Relaxed structures: Pm-3m MgAu(110) on Fd-3m ZrW2(110)

3 cells of MgAu(110) on 1 of ZrW2(110), with [1-11] along [1-10]; the film is strained by −4.5% and −4.5% in the plane and +3.9% along its normal. The learned potential PET-MAD placed the film on the substrate, for up to three pairs of terminations. DFT then relaxed up to 6 Å on each side of the interface, with the rest of the substrate held and the rest of the film rigid, and the same atoms of each slab alone.

The interface (15 Au, 15 Mg, 20 W and 10 Zr atoms), relaxed in r2SCAN+rVV10:
60
Lattice="5.3788 0 0 0 7.6068 0 0 0 38.4" pbc="T T F"
W 2.695 2.955 7.114
W 0.006 6.556 7.11
W 1.348 0.947 8.166
W 4.037 0.947 8.168
Zr 0.004 3.793 8.289
Zr 2.695 5.71 8.29
W 2.692 2.862 9.574
W 0.004 6.644 9.575
Zr 0 1.9 10.891
W 1.347 4.753 10.931
W 4.036 4.753 10.931
Zr 2.689 7.605 10.891
W 2.689 2.853 12.269
W 0 6.656 12.269
W 1.345 0.951 13.614
W 4.034 0.951 13.614
Zr 0 3.803 13.614
Zr 2.689 5.705 13.614
W 2.688 2.857 14.952
W 0.001 6.652 14.952
Zr 2.69 0.009 16.307
Zr 5.377 1.893 16.307
W 1.344 4.754 16.335
W 4.033 4.754 16.332
W 2.686 2.868 17.661
W 0.002 6.64 17.66
W 1.343 0.951 18.942
W 4.033 0.95 18.913
Zr 5.35 3.788 18.963
Zr 2.715 5.72 18.963
Au 2.582 2.848 20.449
Au 0.104 6.659 20.448
Mg 5.243 1.919 21.535
Mg 2.82 7.587 21.535
Au 4.03 4.756 21.731
Mg 1.341 4.752 21.831
Au 4.031 0.949 23.916
Au 0.361 3.431 24.014
Mg 3.067 3.452 23.988
Au 2.322 6.074 24.013
Mg 4.995 6.053 23.991
Mg 1.341 0.949 24.161
Au 2.238 2.217 26.441
Mg 4.927 2.217 26.441
Mg 1.341 4.752 26.441
Au 4.031 4.752 26.441
Au 0.445 7.288 26.441
Mg 3.134 7.288 26.441
Mg 1.34 0.952 28.775
Mg 3.133 3.488 28.775
Mg 4.925 6.023 28.775
Au 4.027 0.95 28.878
Au 0.441 3.486 28.878
Au 2.234 6.021 28.878
Au 2.233 2.22 31.063
Au 4.026 4.755 31.063
Au 0.44 7.291 31.063
Mg 4.921 2.223 31.386
Mg 1.335 4.758 31.386
Mg 3.128 7.294 31.386

The strained slab of Pm-3m MgAu(110) alone (15 Au and 15 Mg atoms), relaxed in r2SCAN+rVV10:
30
Lattice="5.3788 0 0 0 7.6068 0 0 0 23.04" pbc="T T F"
Mg 4.925 2.218 6.568
Mg 1.336 4.754 6.571
Mg 3.13 7.288 6.574
Au 2.236 2.216 6.899
Au 4.026 4.75 6.9
Au 0.441 7.287 6.899
Au 4.027 0.945 9.065
Au 0.444 3.482 9.066
Au 2.237 6.016 9.064
Mg 1.338 0.945 9.191
Mg 3.134 3.48 9.191
Mg 4.926 6.018 9.193
Au 2.239 2.211 11.527
Mg 4.928 2.211 11.527
Mg 1.342 4.747 11.527
Au 4.032 4.747 11.527
Au 0.446 7.282 11.527
Mg 3.135 7.282 11.527
Mg 1.341 0.947 13.861
Mg 3.133 3.482 13.861
Mg 4.926 6.018 13.861
Au 4.028 0.945 13.965
Au 0.442 3.48 13.965
Au 2.235 6.016 13.965
Au 2.233 2.215 16.15
Au 4.026 4.75 16.15
Au 0.441 7.286 16.15
Mg 4.922 2.217 16.472
Mg 1.336 4.753 16.472
Mg 3.129 7.288 16.472

The interface (15 Au, 15 Mg, 20 W and 10 Zr atoms), relaxed in r2SCAN+rVV10:
60
Lattice="5.3788 0 0 0 7.6068 0 0 0 38.4" pbc="T T F"
Zr 0.004 1.954 7.306
W 1.351 4.753 7.26
W 4.04 4.754 7.26
Zr 2.691 7.557 7.306
W 2.697 2.848 8.406
W 0.004 6.658 8.402
W 1.346 0.949 9.783
W 4.037 0.951 9.783
Zr 0.002 3.826 9.805
Zr 2.69 5.677 9.803
W 2.691 2.849 11.169
W 0.002 6.658 11.169
Zr 2.689 0 12.499
Zr 0 1.902 12.499
W 1.345 4.754 12.499
W 4.034 4.754 12.499
W 2.689 2.853 13.844
W 0 6.656 13.844
W 1.344 0.95 15.185
W 4.033 0.95 15.185
Zr -0.001 3.802 15.188
Zr 2.688 5.707 15.191
W 2.689 2.849 16.531
W 5.378 6.661 16.538
Zr 2.695 0.009 17.875
Zr 5.369 1.894 17.852
W 1.346 4.758 17.896
W 4.036 4.76 17.906
W 2.74 2.88 19.107
W 5.337 6.631 19.13
Au 1.324 0.981 20.512
Mg 0.067 3.751 20.488
Mg 2.627 5.784 20.522
Mg 4.004 0.91 21.088
Au 2.867 3.37 21.728
Au 5.317 6.153 21.765
Au 0.012 2.312 23.02
Au 3.431 7.205 23.664
Au 1.591 4.803 23.818
Mg 4.299 4.644 23.877
Mg 0.747 7.445 23.934
Mg 2.63 2.135 24.018
Au 1.655 0.921 26.275
Mg 4.344 0.921 26.275
Mg 0.759 3.457 26.275
Au 3.448 3.457 26.275
Mg 2.551 5.992 26.275
Au 5.241 5.992 26.275
Mg 2.55 2.192 28.609
Mg 4.343 4.728 28.609
Mg 0.757 7.263 28.609
Au 5.237 2.19 28.712
Au 1.651 4.726 28.712
Au 3.444 7.261 28.712
Au 1.65 0.924 30.898
Au 3.443 3.46 30.898
Au 5.236 5.995 30.898
Mg 4.338 0.927 31.22
Mg 0.752 3.462 31.22
Mg 2.545 5.998 31.22

The interface (15 Au, 15 Mg, 20 W and 10 Zr atoms), relaxed in r2SCAN+rVV10:
60
Lattice="5.3788 0 0 0 7.6068 0 0 0 38.4" pbc="T T F"
W 2.69 2.827 6.905
W 1.328 0.921 7.981
W 4.058 0.925 7.985
Zr 0.005 3.715 8.081
Zr 2.692 5.623 8.069
W 0.006 6.653 9.199
W 2.693 2.855 9.361
Zr 0.002 1.87 10.635
W 1.336 4.777 10.641
W 4.048 4.777 10.642
Zr 2.69 7.596 10.611
W 2.691 2.857 12.008
W 0.001 6.663 11.995
W 1.345 0.951 13.331
W 4.034 0.951 13.331
Zr 0 3.803 13.331
Zr 2.689 5.705 13.331
W 2.687 2.855 14.678
W 5.375 6.657 14.671
Zr 5.377 1.886 16.037
W 1.335 4.765 16.038
W 4.034 4.765 16.038
Zr 2.682 7.597 16.05
W 2.677 2.853 17.323
W 5.366 6.67 17.383
W 4.012 0.916 18.73
Zr 5.365 3.756 18.708
Zr 2.684 5.64 18.718
W 1.315 0.893 18.764
W 2.641 2.823 19.852
Au 0.021 6.534 20.158
Mg 5.226 1.796 21.425
Mg 2.77 7.371 21.376
Au 3.917 4.664 21.582
Mg 1.222 4.689 21.723
Au 2.432 2.224 22.358
Au 2.34 6.065 23.872
Mg 5.024 6.054 24.037
Au 4.113 0.959 24.21
Au 0.573 3.492 24.177
Mg 1.379 0.886 24.359
Mg 3.307 3.608 24.37
Au 2.336 2.225 26.634
Mg 5.025 2.225 26.634
Mg 1.439 4.761 26.634
Au 4.129 4.761 26.634
Au 0.543 7.296 26.634
Mg 3.232 7.296 26.634
Mg 1.437 0.961 28.968
Mg 3.23 3.496 28.968
Mg 5.023 6.032 28.968
Au 4.125 0.959 29.072
Au 0.539 3.494 29.072
Au 2.332 6.03 29.072
Au 2.33 2.228 31.257
Au 4.123 4.764 31.257
Au 0.537 7.3 31.257
Mg 5.019 2.231 31.58
Mg 1.433 4.767 31.58
Mg 3.226 7.302 31.58
